Relaxed structures from a DFT study of one Ta atom on free-standing pristine monolayer GaS

They can include metastable forms and reference structures, such as a clean host or a free molecule. Learned potentials proposed many of the starting structures, and made any amorphous part.

A slab (Ga32S32Ta, net moment 1 μB), relaxed in r2SCAN+rVV10:
65
Lattice="14.3082 0 0 -7.1541 12.3913 0 0 0 19" pbc="T T F"
S 8.91 1.007 6.706
S 1.738 1.212 6.695
S 10.724 4.219 6.723
S -3.544 10.344 6.703
S 5.361 1.053 6.831
S 7.142 4.149 6.781
S 3.535 4.177 6.827
S 8.899 7.291 6.84
S 1.751 7.235 6.893
S -1.825 7.283 6.887
S 5.336 7.268 6.89
S -0.009 10.345 6.879
S 7.074 10.367 6.927
S 12.477 0.996 6.958
S -0.075 4.106 6.973
S 3.61 10.346 7.031
Ga -5.328 11.494 7.539
Ga 10.606 2.153 7.843
Ga 8.941 5.18 7.847
Ga 3.559 2.102 7.86
Ga 7.204 2.075 7.85
Ga 5.357 5.161 7.88
Ga -3.628 8.333 7.903
Ga -1.821 11.382 7.897
Ga 1.764 11.421 7.939
Ga -1.868 5.203 7.958
Ga 1.737 5.159 7.96
Ga 3.534 8.243 8.005
Ga -0.024 8.286 7.961
Ga 7.131 8.281 7.966
Ga -0.047 2.02 8.094
Ga 5.356 11.419 8.17
Ga -5.454 11.805 9.904
Ga 10.942 2.22 10.239
Ga 3.729 2.083 10.311
Ga 7.36 2.073 10.289
Ga 5.338 5.098 10.301
Ga 8.942 5.152 10.285
Ga 1.702 5.087 10.391
Ga -1.879 5.275 10.404
Ga 7.111 8.096 10.402
Ga 3.499 8.188 10.434
Ga -3.691 8.339 10.359
Ga -0.035 8.299 10.393
Ga -1.832 11.431 10.358
Ga 1.771 11.419 10.374
Ga -0.863 2.094 10.471
Ga 5.378 11.198 10.69
S 5.542 1.088 11.371
S 9.171 1.096 11.386
S -0.147 4.139 11.442
S 3.573 4.118 11.406
S 7.166 4.122 11.362
S 10.665 4.206 11.439
S 5.292 7.087 11.441
S 8.941 7.177 11.434
S -1.883 7.369 11.447
S -0.065 10.386 11.433
S -3.803 10.474 11.429
S 1.693 7.171 11.479
S 3.419 10.26 11.521
S 2.08 1.289 11.658
S 6.859 9.82 11.861
S 13.461 0.399 12.104
Ta -5.886 11.569 12.305

A slab (Ga32S32Ta, net moment 1 μB), relaxed in r2SCAN+rVV10:
65
Lattice="14.3082 0 0 -7.1541 12.3913 0 0 0 19" pbc="T T F"
S 1.963 0.966 6.739
S 12.342 0.966 6.739
S -0.001 4.257 6.827
S 7.153 4.154 7.129
S 5.374 7.249 7.145
S 8.931 7.248 7.145
S -0.002 10.32 7.129
S 5.373 1.037 7.202
S 8.933 1.037 7.201
S 3.566 4.135 7.222
S 10.74 4.135 7.222
S -1.791 7.218 7.209
S 1.788 7.219 7.209
S -3.582 10.332 7.221
S 3.578 10.332 7.22
S 7.153 10.388 7.263
Ga -0.002 2.02 7.416
Ga 3.495 2.017 8.178
Ga 10.811 2.017 8.178
Ga 7.153 2.108 8.232
Ga -1.7 5.108 8.202
Ga 1.698 5.108 8.202
Ga 5.385 5.192 8.235
Ga 8.92 5.191 8.235
Ga -5.358 11.52 8.206
Ga 5.354 11.519 8.206
Ga -3.596 8.254 8.254
Ga -0.002 8.283 8.252
Ga 3.593 8.254 8.254
Ga 7.153 8.271 8.252
Ga -1.762 11.344 8.251
Ga 1.758 11.344 8.251
Ga -0.002 1.588 9.678
Ga 7.153 2.104 10.644
Ga 3.504 2.014 10.67
Ga 10.801 2.012 10.67
Ga -1.708 5.121 10.672
Ga 1.705 5.122 10.672
Ga 5.384 5.189 10.67
Ga 8.922 5.189 10.67
Ga -3.593 8.262 10.672
Ga -0.002 8.281 10.689
Ga 3.59 8.262 10.672
Ga 7.153 8.267 10.686
Ga -1.773 11.338 10.684
Ga 1.769 11.337 10.684
Ga -5.398 11.549 10.69
Ga 5.393 11.549 10.69
S 5.381 1.053 11.689
S 8.924 1.053 11.689
S 3.557 4.121 11.663
S 10.749 4.12 11.663
S -1.8 7.217 11.715
S 1.797 7.217 11.715
S -3.588 10.322 11.702
S 3.584 10.322 11.702
S 7.152 10.386 11.675
S 7.153 4.146 11.763
S 5.368 7.238 11.772
S 8.937 7.237 11.772
S -0.002 10.323 11.798
Ta -0.002 1.97 12.001
S -0.001 4.357 12.122
S 2.119 0.901 12.261
S 12.187 0.9 12.261

A slab (Ga32S32Ta, net moment 1 μB), relaxed in r2SCAN+rVV10:
65
Lattice="14.3082 0 0 -7.1541 12.3913 0 0 0 19" pbc="T T F"
S 12.483 1.018 6.701
S 7.185 4.073 6.705
S 0.048 4.277 6.696
S 5.37 7.285 6.721
S 10.735 4.119 6.833
S -1.749 7.241 6.829
S 8.952 7.215 6.779
S 7.195 10.357 6.836
S 1.867 1.042 6.923
S 8.949 1.019 6.877
S -3.55 10.333 6.886
S 0.035 10.3 6.891
S 3.61 10.349 6.885
S 5.33 1.02 7.027
S 3.618 4.062 6.954
S 1.861 7.173 6.971
Ga -0.04 2.166 7.538
Ga 8.891 5.141 7.85
Ga 5.487 5.218 7.841
Ga 7.153 8.246 7.844
Ga 7.176 2.096 7.938
Ga 10.761 2.056 7.896
Ga -1.772 5.167 7.864
Ga -3.572 8.227 7.878
Ga 5.413 11.399 7.899
Ga 0.049 8.225 7.959
Ga 3.654 8.269 7.955
Ga -5.345 11.346 7.962
Ga -1.748 11.309 8.002
Ga 1.81 11.352 7.959
Ga 1.834 5.087 8.09
Ga 3.585 2.094 8.166
Ga 0.08 2.475 9.903
Ga 5.151 5.286 10.237
Ga -1.941 5.148 10.317
Ga 8.733 5.139 10.288
Ga -3.553 8.165 10.299
Ga 7.152 8.218 10.283
Ga 7.168 2.095 10.373
Ga 10.77 2.106 10.357
Ga 0.083 8.154 10.39
Ga 3.665 8.341 10.402
Ga -5.326 11.162 10.397
Ga -1.714 11.254 10.431
Ga 1.819 11.365 10.391
Ga 5.476 11.404 10.356
Ga 2.648 5.162 10.468
Ga 3.562 1.873 10.685
S 9.003 1.061 11.432
S 12.741 1.149 11.427
S 6.922 4.162 11.385
S 10.55 4.153 11.37
S -1.788 7.186 11.406
S 1.932 7.205 11.44
S 8.927 7.188 11.361
S 5.429 7.272 11.436
S -3.507 10.155 11.437
S 7.153 10.243 11.431
S 3.668 10.435 11.444
S 5.52 0.935 11.518
S 0.091 10.238 11.478
S -0.297 4.358 11.673
S 2.079 0.497 11.854
S 2.632 3.466 12.097
Ta 0.516 2.245 12.304

A slab (Ga32S32Ta, net moment 3 μB), relaxed in r2SCAN+rVV10:
65
Lattice="14.3082 0 0 -7.1541 12.3913 0 0 0 19" pbc="T T F"
S 1.818 1.03 6.149
S 12.548 1.015 6.124
S -0.005 4.204 6.068
S 1.771 7.238 6.146
S 3.51 10.293 6.069
S 7.171 10.301 6.149
S 5.393 1.044 6.246
S 3.6 4.125 6.203
S 7.187 4.111 6.23
S -1.811 7.243 6.184
S 5.382 7.21 6.204
S 8.946 7.198 6.247
S -3.589 10.332 6.199
S -0.024 10.338 6.184
S 9.004 1.042 6.292
S 10.753 4.072 6.292
Ga 0.02 2.132 7.116
Ga 5.318 11.307 7.117
Ga 1.778 5.173 7.206
Ga -0.014 8.269 7.246
Ga 3.563 8.264 7.207
Ga -5.383 11.368 7.245
Ga 3.571 2.058 7.264
Ga 7.198 2.059 7.334
Ga 5.398 5.144 7.286
Ga 8.97 5.127 7.334
Ga -1.77 5.178 7.265
Ga -3.58 8.269 7.283
Ga 7.157 8.269 7.265
Ga 1.785 11.334 7.265
Ga -1.798 11.357 7.283
Ga 10.839 2.003 7.437
Ga -0.175 2.363 9.531
Ga 5.02 11.361 9.532
Ga 1.799 5.21 9.642
Ga 3.541 8.228 9.642
Ga 3.555 2.105 9.711
Ga 5.413 5.135 9.725
Ga -1.793 5.207 9.714
Ga -3.599 8.276 9.719
Ga -0.025 8.274 9.689
Ga 7.108 8.26 9.712
Ga 1.748 11.34 9.714
Ga -5.359 11.354 9.688
Ga -1.813 11.369 9.718
Ga 7.242 2.046 9.769
Ga 9.003 5.096 9.77
Ga 11.216 1.785 9.918
S 1.773 7.237 10.746
S 1.665 1.004 10.822
S 5.343 1.048 10.782
S 9.059 0.99 10.783
S 7.184 4.113 10.842
S 10.826 4.051 10.783
S 3.565 4.157 10.766
S 0.049 4.256 10.778
S 5.337 7.225 10.766
S 8.918 7.24 10.782
S -1.809 7.262 10.789
S 3.493 10.22 10.779
S -3.603 10.341 10.797
S -0.04 10.327 10.788
S 7.117 10.447 10.824
Ta 13.468 0.485 11.146
S 12.427 1.088 12.932

A slab (Ga32S32Ta, net moment 3 μB), relaxed in r2SCAN+rVV10:
65
Lattice="14.3082 0 0 -7.1541 12.3913 0 0 0 19" pbc="T T F"
S 12.363 1.057 6.832
S 7.097 10.18 6.834
S 1.867 1.081 6.929
S 5.334 1.022 7.346
S 8.887 1.025 7.258
S 3.551 4.111 7.347
S 7.132 4.119 7.254
S 10.715 4.141 7.283
S -1.802 7.221 7.312
S 1.755 7.205 7.293
S 5.33 7.186 7.257
S 8.943 7.21 7.283
S -0.037 10.311 7.291
S -0.024 4.042 7.384
S -3.666 10.352 7.387
S 3.627 10.356 7.408
Ga -0.071 1.748 8.136
Ga -5.677 11.462 8.136
Ga 5.647 11.523 8.109
Ga 10.773 2.004 8.215
Ga 7.121 8.328 8.215
Ga 3.456 1.996 8.34
Ga 8.911 5.146 8.343
Ga 3.568 8.241 8.329
Ga 1.765 11.362 8.329
Ga 7.135 2.074 8.359
Ga -1.796 5.137 8.362
Ga 1.752 5.134 8.381
Ga 5.363 5.144 8.359
Ga -3.605 8.268 8.361
Ga -0.014 8.254 8.368
Ga -1.832 11.343 8.381
Ta 0.14 0.085 10.219
Ga 10.789 2.03 10.688
Ga 7.152 8.33 10.688
Ga 3.52 2.033 10.826
Ga 7.167 2.092 10.789
Ga -1.819 5.201 10.794
Ga 1.824 5.23 10.819
Ga 5.394 5.163 10.789
Ga 8.921 5.152 10.775
Ga -3.56 8.215 10.793
Ga 3.571 8.191 10.754
Ga 0.006 8.266 10.814
Ga 5.172 11.25 10.796
Ga -1.713 11.359 10.817
Ga 1.723 11.39 10.753
Ga 0.13 2.414 11.011
Ga -5.003 11.3 11.008
S 8.978 1.053 11.819
S 10.725 4.094 11.811
S 8.907 7.243 11.811
S 5.399 7.251 11.819
S 3.489 10.276 11.836
S 5.382 1.043 11.857
S 12.522 1.021 11.878
S 3.593 4.142 11.856
S 7.161 4.136 11.899
S -1.788 7.23 11.904
S 1.804 7.26 11.918
S 0.034 10.325 11.918
S 7.144 10.337 11.876
S 0 4.356 12.036
S -3.385 10.216 12.03
S 1.868 1.078 12.168

A slab (Ga32S32Ta, net moment 3 μB), relaxed in r2SCAN+rVV10:
65
Lattice="14.3082 0 0 -7.1541 12.3913 0 0 0 19" pbc="T T F"
S 7.145 10.329 6.644
S 12.496 1.133 7.049
S 5.338 7.189 7.147
S 8.998 7.181 7.106
S -3.519 10.306 7.125
S 3.482 10.3 7.057
S 5.369 1.032 7.208
S 8.944 1.032 7.223
S 1.806 1.07 7.158
S 0.007 4.115 7.238
S 3.587 4.123 7.208
S 7.156 4.128 7.211
S 10.725 4.131 7.232
S -1.79 7.231 7.221
S 1.807 7.231 7.241
S -0.004 10.332 7.228
Ga 5.341 11.382 7.858
Ga 7.192 8.309 7.972
Ga -5.409 11.298 7.994
Ga -0.016 2.012 8.27
Ga 3.579 2.062 8.281
Ga 7.152 2.066 8.283
Ga 10.747 2.057 8.277
Ga -1.782 5.167 8.286
Ga 1.802 5.154 8.287
Ga 5.368 5.163 8.28
Ga 8.936 5.176 8.28
Ga -3.608 8.276 8.275
Ga -0.001 8.258 8.287
Ga 3.619 8.3 8.268
Ga 1.801 11.349 8.277
Ga -1.802 11.36 8.281
Ta 7.044 10.366 9.5
Ga -0.016 2.012 10.731
Ga 3.579 2.062 10.719
Ga 7.151 2.065 10.715
Ga 10.747 2.057 10.722
Ga -1.782 5.167 10.714
Ga 1.802 5.154 10.714
Ga 5.368 5.163 10.719
Ga 8.936 5.175 10.72
Ga -3.608 8.275 10.726
Ga -0.001 8.257 10.715
Ga 3.619 8.299 10.732
Ga 1.801 11.349 10.723
Ga -1.802 11.36 10.719
Ga 7.195 8.309 11.026
Ga -5.409 11.298 11.007
Ga 5.341 11.381 11.143
S 5.369 1.032 11.791
S 8.944 1.032 11.777
S 1.806 1.07 11.841
S 0.008 4.115 11.763
S 3.587 4.123 11.792
S 7.156 4.127 11.788
S 10.725 4.13 11.768
S -1.789 7.23 11.78
S 1.808 7.231 11.759
S -0.004 10.332 11.772
S 5.339 7.189 11.852
S 8.999 7.18 11.895
S -3.519 10.306 11.876
S 3.482 10.3 11.943
S 12.496 1.133 11.95
S 7.145 10.329 12.356

A slab (Ga32S32Ta, net moment 3 μB), relaxed in r2SCAN+rVV10:
65
Lattice="14.3082 0 0 -7.1541 12.3913 0 0 0 19" pbc="T T F"
S 12.176 1.167 6.533
S 7.172 10.124 7.061
S -0.043 4.232 7.246
S 8.798 1.012 7.266
S 10.691 4.209 7.337
S 5.281 1.018 7.387
S 7.089 4.106 7.356
S 1.797 7.233 7.429
S 5.349 7.173 7.415
S 8.901 7.213 7.414
S -1.798 7.274 7.353
S -0.014 10.325 7.369
S 3.509 4.074 7.459
S -3.62 10.324 7.52
S 3.691 10.399 7.463
S 1.656 0.998 7.787
Ga -0.579 2.098 7.981
Ga 10.701 2.007 8.124
Ga 5.633 11.706 8.078
Ga 7.089 2.046 8.435
Ga 8.879 5.137 8.432
Ga -1.799 5.209 8.404
Ga -5.575 11.128 8.419
Ga 1.81 11.373 8.391
Ga 1.726 5.137 8.493
Ga 5.325 5.115 8.485
Ga -3.598 8.204 8.47
Ga -0.005 8.278 8.456
Ga 3.614 8.296 8.459
Ga 7.105 8.279 8.467
Ga -1.775 11.375 8.49
Ga 3.577 2.042 8.587
Ta 0.084 0.503 9.855
Ga 10.848 1.992 10.609
Ga 8.937 5.087 10.848
Ga 1.862 11.385 10.817
Ga 7.176 2.035 10.877
Ga 5.357 5.087 10.919
Ga -1.785 5.259 10.867
Ga -3.571 8.203 10.887
Ga 0.025 8.303 10.895
Ga 3.653 8.269 10.876
Ga -1.728 11.376 10.917
Ga 3.607 1.992 11.003
Ga 0.07 2.674 11.002
Ga 1.813 5.257 10.954
Ga 7.183 8.197 10.974
Ga 5.737 11.179 11.066
Ga -5.505 11.127 11.166
S 9.058 1.06 11.835
S 12.647 1.14 11.8
S 10.781 4.043 11.784
S -3.527 10.274 11.932
S 3.721 10.377 11.855
S 1.786 0.924 11.978
S 5.434 1.006 12.048
S 3.542 4.101 12.016
S 7.168 4.079 11.978
S 5.366 7.148 11.978
S 8.988 7.112 11.959
S -1.774 7.279 11.989
S 1.847 7.328 11.982
S 0.087 10.358 11.965
S -0.006 4.486 12.241
S 7.267 9.972 12.467

A slab (Ga32S32Ta, net moment 3 μB), relaxed in r2SCAN+rVV10:
65
Lattice="14.3082 0 0 -7.1541 12.3913 0 0 0 19" pbc="T T F"
S 1.967 0.964 6.723
S 12.346 0.967 6.732
S -0.004 4.257 6.816
S 7.151 4.154 7.118
S 5.372 7.247 7.137
S 8.929 7.248 7.132
S 0.002 10.319 7.118
S 5.375 1.037 7.193
S 8.935 1.037 7.189
S 3.563 4.133 7.215
S 10.737 4.136 7.208
S -1.791 7.219 7.196
S 1.788 7.218 7.201
S -3.576 10.328 7.203
S 3.583 10.334 7.215
S 7.152 10.387 7.251
Ga 0.001 2.019 7.404
Ga 3.494 2.014 8.169
Ga 10.811 2.019 8.165
Ga 7.155 2.107 8.221
Ga -1.703 5.109 8.189
Ga 1.694 5.106 8.194
Ga 5.383 5.19 8.225
Ga 8.918 5.192 8.222
Ga -3.597 8.252 8.24
Ga -0.002 8.283 8.241
Ga 3.592 8.255 8.245
Ga 7.152 8.271 8.24
Ga -1.759 11.343 8.24
Ga 1.76 11.344 8.241
Ga -5.35 11.514 8.187
Ga 5.36 11.523 8.201
Ga 0.061 1.588 9.666
Ga 7.158 2.104 10.634
Ga 3.504 2.012 10.664
Ga 10.799 2.014 10.655
Ga -1.714 5.129 10.66
Ga 1.699 5.117 10.662
Ga 5.383 5.187 10.66
Ga 8.919 5.19 10.658
Ga -3.598 8.268 10.658
Ga -0.004 8.281 10.679
Ga 3.584 8.257 10.664
Ga 7.151 8.267 10.675
Ga -1.78 11.337 10.672
Ga 1.762 11.337 10.674
Ga 5.367 11.525 10.684
Ga -5.427 11.573 10.673
S 5.388 1.053 11.677
S 8.93 1.052 11.681
S 3.554 4.12 11.653
S 10.747 4.121 11.65
S -1.806 7.221 11.704
S 1.792 7.214 11.706
S -3.603 10.329 11.679
S 3.57 10.315 11.702
S 7.143 10.385 11.664
S 7.153 4.145 11.752
S 5.366 7.236 11.762
S 8.935 7.238 11.76
S -0.008 10.324 11.788
Ta 0.035 1.97 11.988
S -0.01 4.356 12.109
S 12.212 0.906 12.222
S 2.143 0.896 12.277

A slab (Ga32S32Ta, net moment 3 μB), relaxed in r2SCAN+rVV10:
65
Lattice="14.3082 0 0 -7.1541 12.3913 0 0 0 19" pbc="T T F"
S 1.761 0.998 6.124
S 12.491 1.013 6.149
S 0.006 4.187 6.07
S -1.77 7.221 6.148
S -3.51 10.276 6.07
S 7.138 10.284 6.149
S 8.916 1.028 6.248
S 7.121 4.093 6.23
S 10.708 4.108 6.205
S 1.812 7.226 6.184
S 5.363 7.18 6.248
S 8.927 7.193 6.205
S 0.025 10.32 6.184
S 3.59 10.316 6.201
S 5.305 1.024 6.293
S 3.555 4.055 6.293
Ga -0.02 2.114 7.117
Ga -5.318 11.29 7.117
Ga -1.778 5.156 7.208
Ga -3.562 8.247 7.208
Ga 0.015 8.252 7.246
Ga 5.384 11.351 7.246
Ga 7.11 2.042 7.335
Ga 10.739 2.041 7.266
Ga 5.34 5.109 7.335
Ga 8.91 5.126 7.287
Ga 1.77 5.162 7.266
Ga 3.581 8.251 7.284
Ga 7.152 8.252 7.265
Ga -1.784 11.316 7.266
Ga 1.797 11.34 7.284
Ga 3.47 1.986 7.437
Ga 0.175 2.345 9.533
Ga -5.02 11.343 9.532
Ga -1.798 5.193 9.644
Ga -3.54 8.21 9.643
Ga 10.755 2.088 9.714
Ga 8.896 5.117 9.726
Ga 1.793 5.19 9.715
Ga 7.201 8.243 9.713
Ga 0.025 8.258 9.69
Ga 3.599 8.258 9.719
Ga -1.748 11.322 9.715
Ga 5.36 11.337 9.689
Ga 1.812 11.352 9.719
Ga 7.067 2.029 9.77
Ga 5.306 5.078 9.771
Ga 3.094 1.768 9.917
S -1.772 7.22 10.747
S 5.25 0.972 10.783
S 8.966 1.031 10.783
S 12.644 0.986 10.826
S 3.482 4.033 10.783
S 7.124 4.095 10.845
S 10.744 4.139 10.767
S -0.049 4.238 10.78
S 1.81 7.244 10.79
S 5.391 7.222 10.783
S 8.972 7.207 10.767
S -3.494 10.203 10.779
S 0.04 10.309 10.79
S 3.603 10.323 10.797
S 7.191 10.43 10.825
Ta 0.841 0.467 11.146
S 1.887 1.066 12.93

A slab (Ga32S32Ta, net moment 3 μB), relaxed in r2SCAN+rVV10:
65
Lattice="14.3082 0 0 -7.1541 12.3913 0 0 0 19" pbc="T T F"
S 1.799 1.075 6.147
S 12.504 1.075 6.147
S -3.518 10.301 6.068
S -0.002 10.321 6.146
S 3.513 10.301 6.068
S 7.152 10.375 6.123
S 5.371 1.071 6.204
S 8.933 1.071 6.204
S -0.002 4.132 6.199
S 3.599 4.163 6.246
S 7.152 4.184 6.227
S 10.705 4.163 6.246
S -1.789 7.217 6.182
S 1.785 7.217 6.182
S 5.402 7.292 6.291
S 8.902 7.292 6.291
Ga -5.3 11.359 7.115
Ga 5.296 11.359 7.115
Ga -0.002 2.061 7.244
Ga -0.002 8.259 7.245
Ga -1.786 11.36 7.207
Ga 1.782 11.36 7.207
Ga 3.566 2.079 7.263
Ga 7.152 2.119 7.285
Ga 10.738 2.079 7.263
Ga -1.786 5.172 7.282
Ga 1.781 5.172 7.282
Ga 5.381 5.22 7.333
Ga 8.922 5.22 7.333
Ga -3.556 8.285 7.264
Ga 3.552 8.285 7.264
Ga 7.152 8.4 7.436
Ga -5.197 11.075 9.531
Ga 5.193 11.075 9.53
Ga -1.744 11.359 9.642
Ga 1.74 11.359 9.642
Ga 3.598 2.041 9.711
Ga 10.705 2.041 9.711
Ga -0.002 2.088 9.687
Ga 7.152 2.136 9.725
Ga -1.789 5.153 9.717
Ga 1.784 5.153 9.717
Ga -0.002 8.248 9.689
Ga -3.543 8.251 9.713
Ga 3.538 8.251 9.713
Ga 5.391 5.264 9.768
Ga 8.912 5.264 9.768
Ga 7.152 8.837 9.915
S -0.002 10.323 10.746
S 1.7 0.956 10.824
S 5.381 1.025 10.765
S 8.923 1.025 10.765
S 12.604 0.956 10.824
S -0.002 4.117 10.795
S 3.577 4.118 10.78
S 10.727 4.118 10.78
S 7.152 4.181 10.843
S -1.772 7.209 10.789
S 1.768 7.209 10.789
S 5.385 7.366 10.78
S 8.919 7.366 10.78
S -3.446 10.323 10.778
S 3.442 10.323 10.778
Ta 7.152 11.438 11.144
S 7.151 10.238 12.932

A slab (Ga32S32Ta, net moment 3 μB), relaxed in r2SCAN+rVV10:
65
Lattice="14.3082 0 0 -7.1541 12.3913 0 0 0 19" pbc="T T F"
S 1.881 1.071 6.068
Ta 0.843 0.47 7.855
S 5.252 0.976 8.219
S 8.968 1.034 8.22
S 12.646 0.989 8.177
S 3.485 4.036 8.219
S 7.127 4.098 8.158
S 10.746 4.143 8.235
S -0.047 4.24 8.223
S 1.812 7.247 8.212
S 5.394 7.226 8.22
S 8.974 7.21 8.235
S -3.491 10.206 8.223
S 0.042 10.313 8.212
S 3.605 10.326 8.205
S 7.194 10.433 8.177
S -1.77 7.223 8.255
Ga 3.095 1.771 9.085
Ga 7.069 2.032 9.232
Ga 5.309 5.082 9.232
Ga 10.757 2.091 9.289
Ga 8.898 5.121 9.276
Ga 1.795 5.193 9.287
Ga 7.204 8.246 9.289
Ga 0.028 8.261 9.312
Ga 3.601 8.261 9.283
Ga -1.746 11.325 9.287
Ga 5.362 11.34 9.313
Ga 1.815 11.355 9.283
Ga -1.796 5.196 9.358
Ga -3.538 8.213 9.359
Ga 0.176 2.348 9.47
Ga -5.018 11.346 9.47
Ga 3.472 1.989 11.564
Ga 7.112 2.046 11.667
Ga 10.74 2.044 11.737
Ga 5.342 5.113 11.667
Ga 8.913 5.13 11.715
Ga 1.772 5.165 11.736
Ga 3.583 8.254 11.718
Ga 7.154 8.256 11.737
Ga -1.781 11.319 11.736
Ga 1.8 11.343 11.719
Ga -1.775 5.159 11.794
Ga -3.56 8.25 11.794
Ga 0.018 8.255 11.756
Ga 5.386 11.354 11.756
Ga -0.018 2.117 11.886
Ga -5.315 11.294 11.885
S 5.307 1.028 12.709
S 3.558 4.058 12.709
S 8.918 1.031 12.754
S 7.123 4.097 12.772
S 10.711 4.111 12.797
S 1.814 7.229 12.818
S 5.366 7.184 12.754
S 8.929 7.196 12.797
S 0.027 10.324 12.818
S 3.592 10.319 12.801
S 1.763 1.002 12.878
S 12.493 1.016 12.854
S 0.008 4.19 12.932
S -1.768 7.224 12.854
S -3.508 10.279 12.932
S 7.141 10.287 12.853

A slab (Ga32S32Ta, net moment 3 μB), relaxed in r2SCAN+rVV10:
65
Lattice="14.3082 0 0 -7.1541 12.3913 0 0 0 19" pbc="T T F"
S -0.067 4.377 6.387
S 12.39 1.022 6.522
S 1.712 1.096 6.652
S 8.844 1.055 6.731
S 10.655 4.183 6.703
S 1.746 7.301 6.714
S 3.48 10.323 6.65
S 3.554 4.145 6.758
S 7.115 4.149 6.771
S 5.365 7.265 6.788
S -1.903 7.388 6.804
S -0.128 10.374 6.807
S 5.282 1.016 6.93
S 8.933 7.302 6.872
S 7.166 10.416 6.878
S -3.838 10.516 7.272
Ga -0.145 2.282 7.356
Ga 10.697 2.074 7.695
Ga -1.817 5.23 7.679
Ga 1.708 5.2 7.697
Ga 5.262 11.374 7.698
Ga 5.331 5.185 7.843
Ga -0.038 8.304 7.836
Ga 3.544 8.296 7.798
Ga 1.734 11.373 7.781
Ga 3.423 2.083 7.87
Ga 7.103 2.096 7.877
Ga 8.893 5.193 7.853
Ga 7.122 8.344 7.888
Ga -3.65 8.354 8.023
Ga -1.859 11.364 8.033
Ga -5.726 11.787 8.331
Ga 0.051 2.27 9.724
Ga 10.772 2.06 10.137
Ga -1.736 5.081 10.111
Ga 1.765 5.128 10.15
Ga 5.237 11.265 10.129
Ga 3.582 8.238 10.24
Ga 1.848 11.346 10.215
Ga 7.132 2.049 10.308
Ga 5.328 5.101 10.273
Ga 8.914 5.133 10.295
Ga 0.054 8.22 10.273
Ga 7.162 8.257 10.32
Ga 3.236 1.857 10.377
Ga -3.473 8.081 10.438
Ga -1.56 11.294 10.452
Ta 0.861 0.204 10.984
Ga -4.438 11.07 11.145
S 12.673 0.954 11.171
S -0.002 4.044 11.186
S 10.779 4.09 11.245
S 9.014 1.025 11.286
S 3.497 4.058 11.258
S -1.653 7.023 11.343
S 1.824 7.151 11.295
S 5.349 7.188 11.336
S 3.551 10.293 11.336
S 5.319 1.01 11.375
S 7.13 4.107 11.385
S 8.932 7.187 11.441
S 0.216 10.263 11.426
S 6.952 10.338 11.385
S -2.887 9.843 11.935
S 2.054 1.161 12.613

A slab (Ga32S32Ta, net moment 3 μB), relaxed in r2SCAN+rVV10:
65
Lattice="14.3082 0 0 -7.1541 12.3913 0 0 0 19" pbc="T T F"
S 12.237 1.267 6.529
S 1.974 1.119 7.063
S 3.474 10.317 7.241
S 8.859 1.033 7.33
S 10.681 4.27 7.261
S -0.039 10.315 7.346
S 5.361 1.08 7.41
S 3.622 4.174 7.41
S 7.148 4.202 7.351
S -1.789 7.244 7.363
S 1.795 7.223 7.421
S 8.918 7.313 7.381
S 0 4 7.458
S 5.386 7.32 7.453
S -3.59 10.366 7.515
S 7.123 10.464 7.781
Ga 5.052 11.85 7.979
Ga -0.165 1.667 8.079
Ga 10.771 2.124 8.118
Ga 7.148 2.138 8.426
Ga -1.785 5.141 8.386
Ga 8.931 5.233 8.431
Ga -0.011 8.261 8.449
Ga 1.748 11.349 8.397
Ga -5.262 11.654 8.417
Ga 3.54 2.101 8.464
Ga 1.782 5.119 8.453
Ga 5.392 5.226 8.478
Ga -3.579 8.243 8.485
Ga 3.575 8.332 8.487
Ga -1.744 11.409 8.465
Ga 7.18 8.278 8.581
Ta 6.767 12.069 9.85
Ga 10.858 2.005 10.602
Ga 7.223 2.114 10.842
Ga -1.768 5.089 10.812
Ga 1.825 5.097 10.87
Ga 5.433 5.215 10.912
Ga 8.986 5.164 10.872
Ga -3.554 8.205 10.912
Ga -0.017 8.223 10.888
Ga 3.514 8.2 10.947
Ga 1.715 11.313 10.86
Ga -1.728 11.388 10.882
Ga 3.654 2.078 10.972
Ga 7.241 8.278 10.998
Ga 4.883 10.996 11
Ga 0.351 1.83 11.068
Ga -5.226 11.606 11.164
S 12.495 0.873 11.794
S 9.049 1.039 11.777
S 0.034 3.982 11.848
S 10.771 4.021 11.83
S -3.498 10.314 11.927
S 5.496 1.057 11.956
S 3.654 4.177 11.973
S 7.211 4.15 11.972
S -1.765 7.141 11.959
S 1.738 7.133 11.974
S 9.007 7.188 12.043
S 5.38 7.281 12.009
S -0.029 10.293 11.982
S 7.258 10.388 11.974
S 3.272 10.159 12.235
S 2.163 1.119 12.471
